Relaxed structures: InAs/In0.25Al0.75As0.375Sb0.625 on In0.75Al0.25As(001)

Each layer is strained to the substrate's lattice, and an alloy is one quasirandom cell.

Bulk In0.25Al0.75As0.375Sb0.625, strained in its (001) plane (12 Al, 6 As, 4 In and 10 Sb atoms), relaxed in r2SCAN+rVV10:
32
Lattice="8.4584 0 0 0 8.4584 0 0 0 12.3038" pbc="T T T"
Al 8.429 4.37 0.714
Al 4.261 4.256 0.815
Al 8.443 8.329 0.895
Al 4.251 8.4 0.998
Sb 2.094 4.347 2.272
As 2.1 8.318 2.271
Sb 6.369 4.263 2.369
As 6.365 8.403 2.355
In 2.057 2.019 3.774
Al 6.41 1.997 3.77
Al 2.136 6.441 3.876
Al 6.332 6.444 3.873
As 8.453 6.379 5.136
As 8.355 2.083 5.227
As 4.248 6.388 5.29
Sb 4.317 2.098 5.419
In 8.416 4.258 6.704
Al 4.261 4.4 6.809
Al 4.256 8.311 6.848
In 8.416 8.432 6.752
Sb 2.154 4.363 8.4
Sb 2.154 8.332 8.404
Sb 6.293 4.279 8.512
Sb 6.29 8.412 8.509
In 2.144 2.108 10.003
Al 6.326 2.099 10.025
Al 2.003 6.363 10.13
Al 6.452 6.363 10.136
Sb 4.235 6.381 11.591
As 8.448 6.395 11.599
Sb 4.311 2.056 11.714
Sb 8.389 2.081 11.672

A superlattice of the two layers (19 Al, 35 As, 29 In and 13 Sb atoms), relaxed in r2SCAN:
96
Lattice="8.4584 0 0 0 8.4584 0 0 0 37.0662" pbc="T T T"
In 8.437 4.257 0.604
In 4.235 4.336 0.658
In 4.233 8.376 0.749
In 8.439 8.436 0.692
As 2.093 4.25 2.194
As 6.352 4.267 2.227
As 2.092 8.446 2.261
As 6.353 8.427 2.29
In 2.112 2.133 3.784
In 6.339 2.132 3.788
In 2.09 6.331 3.819
In 6.36 6.331 3.856
As 4.225 2.124 5.361
As 8.457 2.124 5.362
As 0.007 6.338 5.417
As 4.216 6.338 5.378
In 4.225 0.005 6.935
In 4.225 4.227 6.946
In 0.001 0.015 6.95
In 0.001 4.217 6.961
As 2.118 0.005 8.517
As 6.338 0.004 8.513
As 2.117 4.226 8.518
As 6.338 4.227 8.514
In 2.118 2.118 10.086
In 6.34 2.118 10.086
In 2.117 6.341 10.083
In 6.341 6.341 10.082
As 0.002 2.124 11.647
As 4.228 2.125 11.652
As 0 6.332 11.65
As 4.229 6.333 11.658
In 0.005 0.001 13.196
In 4.227 0.005 13.203
In 0.004 4.225 13.238
In 4.228 4.223 13.244
As 6.348 0.016 14.75
As 2.113 0.004 14.765
As 2.113 4.219 14.824
As 6.348 4.211 14.812
In 6.342 6.373 16.311
In 2.107 2.081 16.376
In 6.356 2.081 16.377
In 2.121 6.369 16.35
As 4.253 6.379 17.914
As 8.44 6.385 17.908
As 0.004 2.068 17.985
As 4.231 2.06 17.953
Al 4.253 4.232 19.169
Al 8.441 4.259 19.191
Al 4.245 8.431 19.351
Al 8.451 8.416 19.366
Sb 2.13 4.332 20.705
As 2.129 8.343 20.698
Sb 6.335 4.231 20.78
As 6.337 8.44 20.767
In 2.091 2.022 22.235
Al 6.386 1.998 22.229
Al 2.145 6.448 22.294
Al 6.326 6.446 22.267
As 8.448 6.384 23.559
As 8.36 2.082 23.665
As 4.255 6.388 23.729
Sb 4.324 2.097 23.911
In 8.412 4.262 25.151
In 8.415 8.431 25.208
Al 4.263 4.41 25.276
Al 4.26 8.299 25.315
Sb 2.152 4.366 26.868
Sb 2.157 8.326 26.879
Sb 6.295 4.28 26.985
Sb 6.289 8.408 26.987
In 2.156 2.108 28.486
Al 6.319 2.1 28.512
Al 2.013 6.358 28.617
Al 6.447 6.359 28.623
Sb 4.24 6.373 30.111
As 8.45 6.391 30.076
Sb 4.315 2.061 30.232
Sb 8.39 2.08 30.155
Al 8.429 4.373 31.506
Al 4.268 4.255 31.668
Al 8.443 8.32 31.682
Al 4.256 8.399 31.832
Sb 2.069 4.354 33.097
As 2.076 8.31 33.084
Sb 6.405 4.272 33.209
As 6.398 8.39 33.183
In 1.983 2.013 34.589
Al 6.477 1.988 34.598
Al 2.104 6.448 34.719
Al 6.36 6.449 34.747
Sb 4.313 2.083 36.103
As 0.008 6.393 36.091
As 4.223 6.403 36.069
As 8.354 2.071 36.171
